Relaxed surfaces of FeTaBa4O8 (Cmmm)

Miller indices refer to the conventional cell with roughly a = 13.4 Å, b = 5.8 Å, c = 5.8 Å. A slab's termination, or an adsorbate's site, needn't be the most stable one. Unless it was free, the lattice is the bulk crystal's, which may come from another functional.

A (100) slab (16 Ba, 4 Fe, 32 O and 4 Ta atoms), relaxed in r2SCAN+U:
56
Lattice="5.759 0 0 0 11.5236 0 0 0 26.5401" pbc="T T F"
O 0 0.001 7.94
O 2.879 2.88 7.933
O 0 5.762 7.94
O 2.879 8.642 7.933
Ba 2.879 0.001 7.996
Ba 0 2.882 8.004
Ba 2.879 5.763 7.996
Ba 0 8.643 8.004
Fe 0 0 9.918
O 1.476 1.473 9.921
O 4.283 1.473 9.921
Ta 2.879 2.881 9.917
O 1.476 4.289 9.92
O 4.283 4.289 9.92
Fe 0 5.762 9.918
O 1.476 7.235 9.921
O 4.283 7.235 9.921
Ta 2.879 8.643 9.917
O 1.476 10.05 9.92
O 4.283 10.05 9.92
Ba 2.879 0 11.867
Ba 0 2.881 11.906
O 2.879 2.881 11.95
Ba 2.879 5.762 11.867
Ba 0 8.643 11.906
O 2.879 8.643 11.95
O 0 0 11.97
O 0 5.762 11.97
Ba 0 0 14.634
O 2.879 0 14.59
O 0 2.881 14.57
Ba 0 5.762 14.634
O 2.879 5.762 14.59
O 0 8.643 14.57
Ba 2.879 2.881 14.673
Ba 2.879 8.643 14.673
Ta 2.879 0 16.624
O 1.476 1.408 16.619
O 4.283 1.408 16.619
Fe 0 2.881 16.622
O 1.476 4.354 16.62
O 4.283 4.354 16.62
Ta 2.879 5.762 16.624
O 1.476 7.169 16.619
O 4.283 7.169 16.619
Fe 0 8.643 16.622
O 1.476 10.116 16.62
O 4.283 10.116 16.62
Ba 0 -0.001 18.536
Ba 2.879 2.88 18.544
Ba 0 5.761 18.536
Ba 2.879 8.642 18.544
O 2.879 0.001 18.607
O 0 2.88 18.6
O 2.879 5.763 18.607
O 0 8.642 18.6
